Relaxed surfaces of IrCoBi2Se2 (P21)

Miller indices refer to the conventional cell with roughly a = 6.2 Å, b = 6.2 Å, c = 6.2 Å, beta = 90.0°. A slab's termination, or an adsorbate's site, needn't be the most stable one. Unless it was free, the lattice is the bulk crystal's, which may come from another functional.

A (001) slab (8 Bi, 4 Co, 4 Ir and 8 Se atoms), relaxed in RPBE:
24
Lattice="6.3275 0 0 0 6.3328 0 0 0 25.6902" pbc="T T F"
Bi 2.254 1.039 7.256
Se 0.86 4.029 7.412
Ir 6.272 6.231 8.13
Co 2.891 3.297 8.504
Bi 5.404 2.376 8.841
Se 3.888 5.547 8.789
Se 2.37 2.238 10.481
Bi 0.884 5.427 10.491
Co 3.257 0.066 11.126
Ir 0.038 2.981 11.357
Se 5.46 0.678 11.999
Bi 3.919 3.961 12.108
Bi 2.331 0.794 13.582
Se 0.79 3.845 13.691
Ir 6.212 6.147 14.333
Co 2.994 3.233 14.564
Bi 5.366 2.261 15.199
Se 3.88 5.405 15.209
Bi 0.846 5.542 16.85
Se 2.362 2.381 16.901
Co 3.359 0.131 17.186
Ir 6.306 3.065 17.56
Se 5.391 0.863 18.278
Bi 3.996 4.205 18.434

A (001) slab with H added as an adsorbate (8 Bi, 4 Co, 1 H, 4 Ir and 8 Se atoms, net moment 0.7 μB), relaxed in RPBE with the first 16 atoms held:
25
Lattice="6.3275 0 0 0 6.3328 0 0 0 25.6902" pbc="T T F"
Bi 2.254 1.039 6.006
Se 0.86 4.029 6.162
Ir 6.272 6.231 6.88
Co 2.891 3.297 7.254
Se 3.888 5.547 7.539
Bi 5.404 2.376 7.591
Se 2.37 2.238 9.231
Bi 0.884 5.427 9.241
Co 3.257 0.066 9.876
Ir 0.038 2.981 10.107
Se 5.46 0.678 10.749
Bi 3.919 3.961 10.858
Bi 2.331 0.794 12.332
Se 0.79 3.845 12.441
Ir 6.212 6.147 13.083
Co 2.994 3.233 13.314
Se 3.908 5.387 13.927
Bi 5.4 2.272 14.023
Bi 0.871 5.594 15.618
Se 2.418 2.456 15.671
Co 3.447 0.215 15.903
Ir 0.049 3.144 16.476
Se 5.452 0.888 17.104
Bi 4.047 4.257 17.244
H 0.651 3.546 17.922

A (001) slab with H added as an adsorbate (8 Bi, 4 Co, 1 H, 4 Ir and 8 Se atoms), relaxed in RPBE with the first 16 atoms held:
25
Lattice="6.3275 0 0 0 6.3328 0 0 0 25.6902" pbc="T T F"
Bi 2.254 1.039 6.006
Se 0.86 4.029 6.162
Ir 6.272 6.231 6.88
Co 2.891 3.297 7.254
Se 3.888 5.547 7.539
Bi 5.404 2.376 7.591
Se 2.37 2.238 9.231
Bi 0.884 5.427 9.241
Co 3.257 0.066 9.876
Ir 0.038 2.981 10.107
Se 5.46 0.678 10.749
Bi 3.919 3.961 10.858
Bi 2.331 0.794 12.332
Se 0.79 3.845 12.441
Ir 6.212 6.147 13.083
Co 2.994 3.233 13.314
Bi 5.358 2.257 13.933
Se 3.882 5.461 13.964
Se 2.336 2.375 15.573
Bi 0.795 5.513 15.664
Co 3.272 0.086 16.116
Ir 6.28 2.978 16.302
Se 5.337 0.802 17.095
Bi 3.924 4.068 17.231
H 2.668 0.323 17.46

A (001) slab with H added as an adsorbate (8 Bi, 4 Co, 1 H, 4 Ir and 8 Se atoms, net moment 1.1 μB), relaxed in RPBE with the first 16 atoms held:
25
Lattice="6.3275 0 0 0 6.3328 0 0 0 25.6902" pbc="T T F"
Bi 2.254 1.039 6.006
Se 0.86 4.029 6.162
Ir 6.272 6.231 6.88
Co 2.891 3.297 7.254
Se 3.888 5.547 7.539
Bi 5.404 2.376 7.591
Se 2.37 2.238 9.231
Bi 0.884 5.427 9.241
Co 3.257 0.066 9.876
Ir 0.038 2.981 10.107
Se 5.46 0.678 10.749
Bi 3.919 3.961 10.858
Bi 2.331 0.794 12.332
Se 0.79 3.845 12.441
Ir 6.212 6.147 13.083
Co 2.994 3.233 13.314
Bi 5.367 2.251 13.933
Se 3.87 5.449 13.932
Se 2.306 2.327 15.618
Bi 0.782 5.498 15.645
Co 3.241 0.135 16.11
Ir 6.299 2.976 16.332
Se 5.371 0.804 17.124
Bi 3.947 4.109 17.106
H 3.45 3.556 18.788

A (001) slab with H added as an adsorbate (8 Bi, 4 Co, 1 H, 4 Ir and 8 Se atoms, net moment 1 μB), relaxed in RPBE with the first 16 atoms held:
25
Lattice="6.3275 0 0 0 6.3328 0 0 0 25.6902" pbc="T T F"
Bi 2.254 1.039 6.006
Se 0.86 4.029 6.162
Ir 6.272 6.231 6.88
Co 2.891 3.297 7.254
Se 3.888 5.547 7.539
Bi 5.404 2.376 7.591
Se 2.37 2.238 9.231
Bi 0.884 5.427 9.241
Co 3.257 0.066 9.876
Ir 0.038 2.981 10.107
Se 5.46 0.678 10.749
Bi 3.919 3.961 10.858
Bi 2.331 0.794 12.332
Se 0.79 3.845 12.441
Ir 6.212 6.147 13.083
Co 2.994 3.233 13.314
Se 3.875 5.437 13.855
Bi 5.372 2.254 13.971
Se 2.354 2.293 15.673
Bi 0.799 5.432 15.656
H 4.093 5.05 15.989
Co 3.304 0.041 16.09
Ir 6.286 2.935 16.382
Se 5.405 0.74 17.15
Bi 3.905 3.82 17.498

A (001) slab with H added as an adsorbate (8 Bi, 4 Co, 1 H, 4 Ir and 8 Se atoms, net moment 1 μB), relaxed in RPBE with the first 16 atoms held:
25
Lattice="6.3275 0 0 0 6.3328 0 0 0 25.6902" pbc="T T F"
Bi 2.254 1.039 6.006
Se 0.86 4.029 6.162
Ir 6.272 6.231 6.88
Co 2.891 3.297 7.254
Se 3.888 5.547 7.539
Bi 5.404 2.376 7.591
Se 2.37 2.238 9.231
Bi 0.884 5.427 9.241
Co 3.257 0.066 9.876
Ir 0.038 2.981 10.107
Se 5.46 0.678 10.749
Bi 3.919 3.961 10.858
Bi 2.331 0.794 12.332
Se 0.79 3.845 12.441
Ir 6.212 6.147 13.083
Co 2.994 3.233 13.314
Bi 5.356 2.276 13.917
Se 3.884 5.432 13.95
Se 2.357 2.29 15.637
Bi 0.873 5.38 15.561
Co 3.257 0.007 16.106
Ir 6.266 2.99 16.343
Se 5.37 0.75 16.963
Bi 3.902 4.018 17.296
H 5.598 0.43 18.417
